Relaxed surfaces of ScPt2Al (Fm-3m)

Miller indices refer to the conventional cell with roughly a = 6.3 Å. A slab's termination, or an adsorbate's site, needn't be the most stable one. Unless it was free, the lattice is the bulk crystal's, which may come from another functional.

A (110) slab (7 Al, 14 Pt and 7 Sc atoms), relaxed in r2SCAN:
28
Lattice="4.4907 0 0 0 6.3508 0 0 0 28.3722" pbc="T T F"
Sc 0 0 7.328
Al 0 3.175 7.538
Pt 2.245 1.672 7.613
Pt 2.245 4.679 7.613
Al 2.245 0 9.603
Pt 0 1.536 9.694
Pt 0 4.815 9.694
Sc 2.245 3.175 9.754
Sc 0 0 11.944
Pt 2.245 1.564 11.942
Al 0 3.175 11.945
Pt 2.245 4.787 11.942
Al 2.245 0 14.186
Pt 0 1.596 14.186
Sc 2.245 3.175 14.186
Pt 0 4.755 14.186
Sc 0 0 16.428
Pt 2.245 1.564 16.43
Al 0 3.175 16.427
Pt 2.245 4.787 16.43
Sc 2.245 3.175 18.618
Pt 0 1.536 18.678
Pt 0 4.815 18.678
Al 2.245 0 18.769
Pt 2.245 1.672 20.759
Al 0 3.175 20.834
Pt 2.245 4.679 20.759
Sc 0 0 21.044

A (331) slab (16 Al, 32 Pt and 16 Sc atoms), relaxed in r2SCAN with the first 22 atoms held:
64
Lattice="8.9814 0 0 2.2454 9.7873 0 0 0 26.5559" pbc="T T F"
Pt 2.245 5.666 11.457
Pt 6.736 5.666 11.457
Al 4.491 4.121 11.821
Al 8.981 4.121 11.821
Pt 2.245 2.576 12.185
Pt 6.736 2.576 12.185
Sc 4.491 1.03 12.549
Sc 8.981 1.03 12.549
Pt 4.491 9.272 12.914
Pt 8.981 9.272 12.914
Al 2.245 7.727 13.278
Al 6.736 7.727 13.278
Pt 4.491 6.181 13.642
Pt 8.981 6.181 13.642
Sc 2.245 4.636 14.006
Sc 6.736 4.636 14.006
Pt 4.491 3.091 14.371
Pt 8.981 3.091 14.371
Al 2.245 1.545 14.735
Al 6.736 1.545 14.735
Pt 0 0 15.099
Pt 4.491 0 15.099
Al 4.494 2.851 7.754
Sc 6.721 9.607 7.998
Pt 2.397 1.378 8.087
Pt 6.576 1.359 8.082
Sc 2.25 9.757 8.066
Pt 4.456 8.091 8.705
Pt 9.014 8.187 8.725
Al 2.256 6.717 8.988
Al 6.715 6.696 9.005
Pt 4.502 5.044 9.329
Sc 2.138 3.624 9.486
Sc 6.857 3.616 9.467
Pt 8.981 5.352 9.461
Pt 8.988 1.926 10.005
Pt 4.496 2.152 10.184
Al 2.256 0.477 10.369
Al 6.724 0.499 10.383
Pt 2.269 8.761 10.747
Pt 6.715 8.86 10.66
Sc 4.507 7.19 11.111
Sc 8.964 7.264 11.157
Sc 8.999 8.189 15.399
Sc 4.474 8.264 15.445
Pt 6.712 6.693 15.809
Pt 2.267 6.594 15.896
Al 4.48 5.189 16.187
Al 8.994 5.168 16.173
Pt 2.241 3.514 16.372
Pt 6.73 3.741 16.551
Pt 6.736 0.314 17.095
Sc 4.598 2.042 17.07
Sc 8.861 2.05 17.089
Pt 2.234 0.623 17.227
Al 6.725 8.736 17.568
Al 2.267 8.758 17.551
Pt 8.949 7.267 17.83
Pt 4.526 7.363 17.851
Pt 4.339 4.288 18.469
Pt 9.142 4.307 18.473
Sc 6.731 5.696 18.489
Sc 2.261 5.846 18.558
Al 2.242 2.816 18.802

A (111) slab (8 Al, 16 Pt and 8 Sc atoms), relaxed in r2SCAN with the first 14 atoms held:
32
Lattice="4.4907 0 0 0 7.7782 0 0 0 29.5666" pbc="T T F"
Pt 0 0 12.033
Pt 2.245 3.889 12.033
Sc 0 2.593 12.95
Sc 2.245 6.482 12.95
Pt 2.245 1.296 13.867
Pt 0 5.185 13.867
Al 0 0 14.783
Al 2.245 3.889 14.783
Pt 0 2.593 15.7
Pt 2.245 6.482 15.7
Sc 2.245 1.296 16.617
Sc 0 5.185 16.617
Pt 0 0 17.533
Pt 2.245 3.889 17.533
Al 0 2.665 7.761
Pt 2.245 1.558 8.544
Pt 0 5.091 8.628
Sc 0 7.757 9.052
Sc 2.245 4.018 9.252
Pt 2.245 6.615 10.238
Pt 0 2.479 10.346
Al 2.245 1.299 11.103
Al 0 5.219 11.138
Al 2.245 6.448 18.429
Al 0 2.59 18.464
Pt 2.245 1.41 19.22
Pt 0 5.052 19.328
Sc 0 7.649 20.315
Sc 2.245 3.91 20.515
Pt 2.245 6.576 20.939
Pt 0 2.331 21.022
Al 2.245 1.224 21.806

A (211) slab (8 Al, 16 Pt and 8 Sc atoms), relaxed in r2SCAN with the first 16 atoms held:
32
Lattice="4.4907 0 0 0 11 0 0 0 23.9745" pbc="T T F"
Al 2.245 1.833 10.043
Pt 2.245 4.583 10.043
Sc 2.245 7.333 10.043
Pt 2.245 10.083 10.043
Pt 0 0.917 11.339
Sc 0 3.667 11.339
Pt 0 6.417 11.339
Al 0 9.167 11.339
Sc 2.245 0 12.635
Pt 2.245 2.75 12.635
Al 2.245 5.5 12.635
Pt 2.245 8.25 12.635
Al 0 1.833 13.932
Pt 0 4.583 13.932
Sc 0 7.333 13.932
Pt 0 10.083 13.932
Sc 2.245 3.787 7.435
Al 2.245 9.271 7.627
Pt 2.245 1.007 7.662
Pt 2.245 6.593 7.657
Sc 0 0.135 8.598
Al 0 5.685 8.585
Pt 0 3.022 8.698
Pt 0 8.416 8.762
Pt 2.245 6.251 15.212
Pt 2.245 0.645 15.276
Sc 2.245 3.532 15.376
Al 2.245 8.982 15.39
Pt 0 2.659 16.312
Al 0 5.395 16.347
Pt 0 8.074 16.317
Sc 0 10.879 16.54
